Relaxed structures from a DFT study of these cases:
- the reaction Sc(HCOO)2* + HCOOH(g) → Sc(HCOO)3* + H* (on O) at a top Sc atom (originally bonded to 5 O) on bare bixbyite Sc2O3(111)
- the reaction Sc(HCOO)3* + 3 H* (on O) → Sc vacancy holding 3 H + Sc(HCOO)3(g) at a top Sc atom (originally bonded to 5 O) on bare bixbyite Sc2O3(111)
- the reaction Sc* + 3 HCOOH(g) → Sc vacancy holding 3 H + Sc(HCOO)3(g) at a top Sc atom (originally bonded to 5 O) on bare bixbyite Sc2O3(111)
- the etch reaction 1/2 Sc2O3(s) + 3 HCOOH(g) → Sc(HCOO)3(g) + 1.5 H2O(g) of bulk Sc2O3 (Ia-3)
- a top Sc atom (originally bonded to 5 O) carrying 2 HCOO (the surface has 2 H on its O atoms) on bare bixbyite Sc2O3(111)
- a top Sc atom (originally bonded to 5 O) carrying 3 HCOO (the surface has 3 H on its O atoms) on bare bixbyite Sc2O3(111)

They can include metastable forms and reference structures, such as a clean host or a free molecule. Learned potentials proposed many of the starting structures, and made any amorphous part.

A slab (3 C, 6 H, 78 O and 48 Sc atoms), relaxed in r2SCAN+rVV10 with the first 34 atoms held:
135
Lattice="13.8763 0 0 6.9381 12.0172 0 0 0 27.5" pbc="T T F"
O 6.898 2.085 6
O 8.621 4.931 6
O 5.295 5.001 6
O 10.243 1.831 6.31
O 3.403 2.231 6.31
O 7.169 7.955 6.31
O 14.059 1.939 6.417
O 8.526 10.889 6.417
O 19.044 11.206 6.417
O 15.714 4.765 6.463
O 10.146 8.044 6.463
O 15.769 11.226 6.463
Sc 6.938 4.006 6.726
Sc 1.949 0.896 6.787
Sc 12.126 1.24 6.786
Sc 6.74 9.881 6.786
Sc 5.207 1.409 6.898
Sc 10.053 3.804 6.898
Sc 5.555 6.804 6.898
Sc 8.414 1.132 7.011
Sc 13.979 3.92 7.026
Sc 3.711 4.165 7.011
Sc 8.689 6.721 7.011
Sc 10.282 9.968 7.026
Sc 17.368 10.146 7.026
O 13.538 6.071 7.293
Sc 15.597 6.64 7.262
Sc 11.828 7.207 7.261
O 15.726 8.689 7.293
O 12.365 9.275 7.293
Sc 14.204 10.188 7.261
O 12.027 3.328 7.557
O 18.856 8.752 7.557
O 10.745 11.954 7.557
O 10.511 5.672 7.742
O 3.709 6.253 7.736
O 6.606 0.084 7.764
O 5.375 3.079 8.008
O 8.526 3.111 8.008
O 6.915 5.809 7.988
O 12.222 0.887 8.789
O 1.594 1.022 8.781
O 7.046 10.139 8.765
O 14.208 3.924 9.039
O 10.183 9.77 9.035
O 17.24 10.339 9.038
O 8.831 0.709 9.214
O 3.157 4.016 9.205
O 8.849 7.256 9.18
O 15.407 6.775 9.278
O 12.032 7.299 9.284
O 14.153 9.952 9.28
Sc 10.189 11.881 9.548
Sc 12.366 2.886 9.572
Sc 13.548 5.862 9.574
Sc 15.873 8.833 9.597
Sc 12.168 9.349 9.632
Sc 19.071 9.279 9.587
Sc 3.491 5.996 9.769
Sc 10.394 6.009 9.791
Sc 13.921 11.997 9.813
Sc 20.783 12.003 9.784
Sc 7.228 6.097 9.933
Sc 8.435 9.113 9.945
Sc 8.641 2.636 9.962
Sc 1.764 2.735 9.983
Sc 4.942 3.229 9.986
Sc 10.67 0.104 10.065
O 6.645 2.025 10.318
O 8.768 4.712 10.321
O 5.382 5.244 10.336
O 17.618 7.995 10.331
O 11.963 4.743 10.372
O 11.987 11.305 10.388
O 3.569 1.68 10.54
O 6.647 8.035 10.475
O 10.636 2.248 10.569
O 19.303 10.98 10.729
O 13.795 1.876 10.794
O 8.606 11.18 10.771
O 13.891 6.187 11.54
O 12.253 8.932 11.621
O 15.413 9.049 11.595
O 17.097 5.768 11.84
O 10.285 6.358 11.845
O 8.808 8.784 11.941
O 14.166 11.878 11.923
O 9.988 0.067 11.95
O 1.951 3.282 12.005
Sc 6.595 1.819 12.331
O 8.415 2.746 12.309
O 5.084 3.329 12.26
Sc 8.982 4.808 12.341
O 7.221 5.894 12.333
H 6.053 10.465 12.258
Sc 16.96 7.827 12.377
Sc 3.452 1.917 12.543
Sc 12.103 5.276 12.539
Sc 5.141 5.392 12.473
Sc 7.046 7.921 12.485
Sc 12.313 10.925 12.476
Sc 10.39 2.005 12.575
Sc 15.247 5.21 12.681
Sc 13.838 7.951 12.716
Sc 8.715 10.82 12.736
Sc 14.128 2.2 12.757
Sc 10.673 8.164 12.835
O 5.104 7.578 12.919
Sc 15.777 10.765 12.851
O 5 0.79 13.112
O 10.655 3.953 13.084
O 6.537 10.086 13.05
O 1.762 0.827 13.154
H 12.257 0.389 13.257
O 12.269 1.354 13.31
O 13.645 4.086 13.267
O 10.533 10.237 13.275
O 15.444 7.012 13.528
O 12.235 7.061 13.55
O 17.222 9.476 13.501
O 13.847 9.918 13.758
Sc 18.881 9.126 14.355
O 4.562 5.44 14.584
O 9.375 7.564 14.555
O 7.248 8.209 14.709
H 13.712 9.868 14.709
O 16.478 11.873 14.669
C 8.373 7.906 15.211
C 4.301 6.232 15.53
O 18.379 10.907 15.451
C 17.456 11.765 15.457
O 4.492 7.473 15.592
H 10.581 0.508 16.255
H 8.452 7.947 16.308
H 3.849 5.776 16.428

A slab (3 C, 6 H, 78 O and 48 Sc atoms), relaxed in r2SCAN+rVV10 with the first 34 atoms held:
135
Lattice="13.8763 0 0 6.9381 12.0172 0 0 0 27.5" pbc="T T F"
O 6.898 2.085 6
O 8.621 4.931 6
O 5.295 5.001 6
O 10.243 1.831 6.31
O 3.403 2.231 6.31
O 7.169 7.955 6.31
O 14.059 1.939 6.417
O 8.526 10.889 6.417
O 19.044 11.206 6.417
O 15.714 4.765 6.463
O 10.146 8.044 6.463
O 15.769 11.226 6.463
Sc 6.938 4.006 6.726
Sc 1.949 0.896 6.787
Sc 12.126 1.24 6.786
Sc 6.74 9.881 6.786
Sc 5.207 1.409 6.898
Sc 10.053 3.804 6.898
Sc 5.555 6.804 6.898
Sc 8.414 1.132 7.011
Sc 13.979 3.92 7.026
Sc 3.711 4.165 7.011
Sc 8.689 6.721 7.011
Sc 10.282 9.968 7.026
Sc 17.368 10.146 7.026
O 13.538 6.071 7.293
Sc 15.597 6.64 7.262
Sc 11.828 7.207 7.261
O 15.726 8.689 7.293
O 12.365 9.275 7.293
Sc 14.204 10.188 7.261
O 12.027 3.328 7.557
O 18.856 8.752 7.557
O 10.745 11.954 7.557
O 10.513 5.672 7.741
O 3.709 6.252 7.737
O 6.605 0.085 7.764
O 5.374 3.08 8.008
O 8.526 3.112 8.007
O 6.915 5.809 7.989
O 12.225 0.89 8.787
O 1.593 1.025 8.783
O 7.051 10.136 8.763
O 14.205 3.918 9.042
O 10.185 9.771 9.035
O 17.237 10.338 9.036
O 8.831 0.711 9.211
O 3.155 4.014 9.207
O 8.85 7.255 9.179
O 15.406 6.774 9.278
O 12.034 7.299 9.285
O 14.153 9.954 9.28
Sc 10.19 11.881 9.549
Sc 12.362 2.886 9.573
Sc 13.549 5.861 9.577
Sc 15.873 8.833 9.597
Sc 12.17 9.35 9.632
Sc 19.073 9.277 9.588
Sc 3.491 5.997 9.771
Sc 10.395 6.009 9.791
Sc 13.924 11.999 9.813
Sc 20.781 11.995 9.783
Sc 7.229 6.097 9.934
Sc 8.438 9.111 9.945
Sc 8.642 2.639 9.96
Sc 1.766 2.735 9.981
Sc 4.944 3.231 9.986
Sc 10.675 0.102 10.055
O 6.647 2.028 10.318
O 8.771 4.713 10.321
O 5.382 5.244 10.336
O 17.618 7.994 10.33
O 11.965 4.742 10.376
O 11.989 11.308 10.389
O 3.57 1.682 10.541
O 6.649 8.035 10.473
O 10.637 2.249 10.571
O 19.3 10.98 10.715
O 13.776 1.861 10.813
O 8.607 11.18 10.772
O 13.893 6.187 11.543
O 12.258 8.936 11.621
O 15.415 9.052 11.594
O 17.099 5.77 11.841
O 10.29 6.362 11.842
O 10.002 0.07 11.939
O 8.813 8.783 11.94
O 14.172 11.883 11.923
O 1.944 3.283 12.005
Sc 6.597 1.822 12.331
O 8.419 2.748 12.311
O 5.085 3.331 12.261
Sc 8.984 4.814 12.345
O 7.221 5.896 12.332
H 19.929 10.5 12.319
Sc 16.966 7.832 12.377
Sc 3.46 1.919 12.543
Sc 12.102 5.282 12.543
Sc 5.143 5.398 12.476
Sc 7.045 7.925 12.485
Sc 12.318 10.927 12.476
Sc 10.37 1.986 12.573
Sc 14.148 2.197 12.749
Sc 15.251 5.217 12.69
Sc 13.843 7.956 12.715
Sc 8.716 10.816 12.737
Sc 10.675 8.166 12.835
O 5.105 7.58 12.919
Sc 15.789 10.771 12.851
O 5.004 0.792 13.111
O 10.642 3.974 13.113
O 6.557 10.073 13.065
O 1.771 0.827 13.15
O 13.658 4.104 13.3
O 10.538 10.239 13.274
O 12.228 1.705 13.54
O 15.448 7.021 13.53
O 17.231 9.485 13.49
O 12.238 7.065 13.551
O 13.855 9.923 13.758
H 12.185 2.51 14.083
Sc 18.884 9.142 14.36
O 4.556 5.446 14.583
O 9.384 7.562 14.554
O 16.514 11.915 14.635
O 7.252 8.19 14.711
H 13.72 9.87 14.709
C 8.378 7.896 15.211
C 17.516 11.82 15.398
C 4.292 6.241 15.526
O 18.363 10.893 15.475
O 4.489 7.481 15.587
H 10.727 0.641 16.1
H 8.459 7.937 16.309
H 3.833 5.79 16.422

A slab (3 C, 6 H, 78 O and 48 Sc atoms), relaxed in r2SCAN+rVV10 with the first 34 atoms held:
135
Lattice="13.8763 0 0 6.9381 12.0172 0 0 0 27.5" pbc="T T F"
O 6.898 2.085 6
O 8.621 4.931 6
O 5.295 5.001 6
O 10.243 1.831 6.31
O 3.403 2.231 6.31
O 7.169 7.955 6.31
O 14.059 1.939 6.417
O 8.526 10.889 6.417
O 19.044 11.206 6.417
O 15.714 4.765 6.463
O 10.146 8.044 6.463
O 15.769 11.226 6.463
Sc 6.938 4.006 6.726
Sc 1.949 0.896 6.787
Sc 12.126 1.24 6.786
Sc 6.74 9.881 6.786
Sc 5.207 1.409 6.898
Sc 10.053 3.804 6.898
Sc 5.555 6.804 6.898
Sc 8.414 1.132 7.011
Sc 13.979 3.92 7.026
Sc 3.711 4.165 7.011
Sc 8.689 6.721 7.011
Sc 10.282 9.968 7.026
Sc 17.368 10.146 7.026
O 13.538 6.071 7.293
Sc 15.597 6.64 7.262
Sc 11.828 7.207 7.261
O 15.726 8.689 7.293
O 12.365 9.275 7.293
Sc 14.204 10.188 7.261
O 12.027 3.328 7.557
O 18.856 8.752 7.557
O 10.745 11.954 7.557
O 10.505 5.672 7.742
O 3.71 6.259 7.737
O 6.609 0.088 7.755
O 5.375 3.08 8.005
O 8.539 3.105 8.021
O 6.912 5.809 7.992
O 12.22 0.887 8.784
O 1.595 1.021 8.78
O 7.037 10.148 8.77
O 14.203 3.927 9.041
O 10.18 9.77 9.033
O 17.244 10.345 9.024
O 8.836 0.705 9.23
O 3.162 4.028 9.201
O 8.844 7.256 9.181
O 15.408 6.77 9.275
O 12.027 7.291 9.281
O 14.158 9.959 9.28
Sc 12.36 2.892 9.591
Sc 13.543 5.866 9.589
Sc 15.873 8.819 9.567
Sc 19.071 9.279 9.589
Sc 10.202 11.879 9.553
Sc 12.163 9.343 9.65
Sc 3.492 6.006 9.774
Sc 10.389 6.01 9.794
Sc 13.889 12.01 9.8
Sc 20.798 12.01 9.796
Sc 7.227 6.101 9.937
Sc 8.436 9.116 9.943
Sc 10.686 0.136 9.976
Sc 8.662 2.635 9.997
Sc 1.772 2.743 9.976
Sc 4.947 3.239 9.981
O 6.65 2.047 10.315
O 8.758 4.708 10.335
O 5.379 5.254 10.343
O 17.614 8.008 10.332
O 11.947 4.732 10.372
O 11.994 11.297 10.389
O 3.584 1.688 10.529
O 6.645 8.04 10.48
O 10.64 2.186 10.641
O 19.277 10.999 10.734
O 13.805 1.887 10.78
O 8.607 11.187 10.77
O 13.868 6.188 11.549
O 12.183 8.891 11.616
O 15.389 8.981 11.557
O 10.269 6.336 11.847
O 17.108 5.801 11.854
O 8.807 8.787 11.929
O 14.217 11.927 11.874
O 1.971 3.3 11.99
O 17.003 11.9 11.979
H 6.112 10.524 12.244
Sc 6.598 1.828 12.331
O 8.432 2.731 12.323
O 5.09 3.351 12.273
O 7.205 5.905 12.347
H 17.795 11.433 12.291
Sc 8.973 4.807 12.357
Sc 16.946 7.844 12.403
Sc 3.47 1.916 12.538
Sc 12.106 5.272 12.547
Sc 5.141 5.394 12.476
Sc 7.057 7.939 12.494
Sc 12.326 10.87 12.551
Sc 10.405 2.01 12.747
Sc 14.158 2.21 12.742
Sc 15.239 5.231 12.673
Sc 8.727 10.832 12.741
Sc 13.778 7.983 12.818
Sc 10.645 8.146 12.845
Sc 15.473 10.575 12.792
O 5.09 7.695 12.915
O 6.581 10.116 13.026
O 5.02 0.794 13.097
O 10.65 3.943 13.116
O 1.79 0.84 13.15
O 12.342 1.352 13.25
O 13.657 4.093 13.265
O 10.513 10.218 13.304
O 15.445 7.022 13.539
O 17.145 9.573 13.544
O 12.185 7.024 13.577
O 13.798 9.897 13.6
H 12.294 0.596 13.861
Sc 18.88 9.224 14.296
O 9.265 7.478 14.49
O 9.911 0.711 14.566
O 4.605 5.57 14.589
O 7.206 8.276 14.73
O 18.541 11.326 15.072
C 8.323 7.896 15.192
C 17.402 11.842 15.267
C 4.323 6.364 15.527
O 4.49 7.611 15.577
H 16.827 11.476 16.135
H 8.454 7.938 16.284
H 3.879 5.91 16.428

A slab (3 C, 6 H, 78 O and 48 Sc atoms), relaxed in r2SCAN+rVV10 with the first 34 atoms held:
135
Lattice="13.8763 0 0 6.9381 12.0172 0 0 0 27.5" pbc="T T F"
O 6.898 2.085 6
O 8.621 4.931 6
O 5.295 5.001 6
O 10.243 1.831 6.31
O 3.403 2.231 6.31
O 7.169 7.955 6.31
O 14.059 1.939 6.417
O 8.526 10.889 6.417
O 19.044 11.206 6.417
O 15.714 4.765 6.463
O 10.146 8.044 6.463
O 15.769 11.226 6.463
Sc 6.938 4.006 6.726
Sc 1.949 0.896 6.787
Sc 12.126 1.24 6.786
Sc 6.74 9.881 6.786
Sc 5.207 1.409 6.898
Sc 10.053 3.804 6.898
Sc 5.555 6.804 6.898
Sc 8.414 1.132 7.011
Sc 13.979 3.92 7.026
Sc 3.711 4.165 7.011
Sc 8.689 6.721 7.011
Sc 10.282 9.968 7.026
Sc 17.368 10.146 7.026
O 13.538 6.071 7.293
Sc 15.597 6.64 7.262
Sc 11.828 7.207 7.261
O 15.726 8.689 7.293
O 12.365 9.275 7.293
Sc 14.204 10.188 7.261
O 12.027 3.328 7.557
O 18.856 8.752 7.557
O 10.745 11.954 7.557
O 10.514 5.668 7.722
O 3.706 6.261 7.726
O 6.619 0.091 7.762
O 5.377 3.077 8.002
O 8.535 3.111 8.022
O 6.916 5.803 7.98
O 12.203 0.88 8.796
O 1.579 1.002 8.793
O 7.034 10.152 8.779
O 14.211 3.918 9.036
O 10.177 9.767 9.042
O 17.237 10.355 9.027
O 3.149 4.014 9.19
O 8.847 7.253 9.182
O 8.847 0.716 9.254
O 15.408 6.777 9.27
O 12.035 7.293 9.273
O 14.165 9.958 9.282
Sc 12.387 2.895 9.567
Sc 13.549 5.871 9.584
Sc 15.879 8.818 9.563
Sc 12.17 9.348 9.638
Sc 19.068 9.278 9.573
Sc 10.177 11.858 9.581
Sc 3.49 5.999 9.759
Sc 10.392 5.996 9.767
Sc 6.935 11.988 9.838
Sc 13.901 12.012 9.809
Sc 7.226 6.081 9.934
Sc 10.69 0.133 10.003
Sc 1.772 2.731 9.983
Sc 8.644 2.671 9.986
Sc 4.937 3.226 9.976
Sc 8.439 9.124 9.977
O 6.665 2.056 10.318
O 5.356 5.237 10.298
O 17.62 8.008 10.326
O 8.787 4.723 10.362
O 11.975 4.727 10.358
O 6.638 8.035 10.443
O 12.003 11.298 10.392
O 3.572 1.674 10.527
O 10.646 2.224 10.603
O 19.232 10.999 10.743
O 13.786 1.881 10.806
O 8.58 11.159 10.824
O 13.888 6.21 11.547
O 12.225 8.889 11.603
O 15.432 9.006 11.567
O 17.082 5.801 11.816
O 10.345 6.373 11.777
O 14.257 11.93 11.882
O 1.97 3.298 11.995
O 8.802 8.751 11.979
O 10.096 0.001 12.162
O 5.088 3.323 12.234
O 7.154 5.866 12.223
H 5.993 10.338 12.161
Sc 6.614 1.847 12.332
O 8.463 2.763 12.368
Sc 9.003 4.959 12.423
Sc 5.12 5.375 12.445
Sc 16.973 7.84 12.401
Sc 7.03 7.9 12.441
H 17.81 11.496 12.426
Sc 3.472 1.895 12.537
Sc 12.145 5.319 12.522
Sc 12.349 10.878 12.549
Sc 10.449 2.168 12.597
Sc 15.257 5.236 12.674
Sc 14.167 2.223 12.757
Sc 13.805 7.997 12.828
Sc 10.684 8.161 12.785
Sc 15.515 10.562 12.81
O 5.07 7.538 12.922
O 6.468 9.956 12.949
Sc 8.692 10.793 12.932
O 5.048 0.795 13.097
O 1.782 0.854 13.125
O 10.681 4.031 13.105
O 13.662 4.107 13.257
O 10.555 10.194 13.28
O 12.279 1.427 13.403
O 15.471 7.033 13.539
O 12.199 7.057 13.584
O 17.252 9.602 13.587
O 13.837 9.906 13.607
H 12.344 0.517 13.715
O 9.089 6.707 14.182
Sc 18.937 9.011 14.375
O 4.5 5.353 14.537
O 7.238 7.853 14.647
C 8.247 7.184 14.99
O 8.109 10.693 15.033
C 4.195 6.139 15.478
O 4.431 7.368 15.574
O 5.985 10.343 15.71
C 7.171 10.773 15.848
H 8.399 7.013 16.067
H 3.659 5.687 16.33
H 7.383 11.272 16.81

A molecule (3 C, 3 H, 6 O and 1 Sc atoms), relaxed in r2SCAN+rVV10:
13
pbc="F F F"
Sc -0.001 0 0.001
O -0.14 0.048 -2.127
C -1.394 -0.084 -2.017
O -1.937 -0.173 -0.877
H -2.018 -0.12 -2.921
O 2.018 -0.658 0.2
C 1.581 -1.815 0.473
O 0.337 -2.044 0.507
H 2.29 -2.628 0.684
O -0.554 0.747 1.92
C -0.187 1.899 1.544
O 0.275 2.08 0.379
H -0.269 2.748 2.235
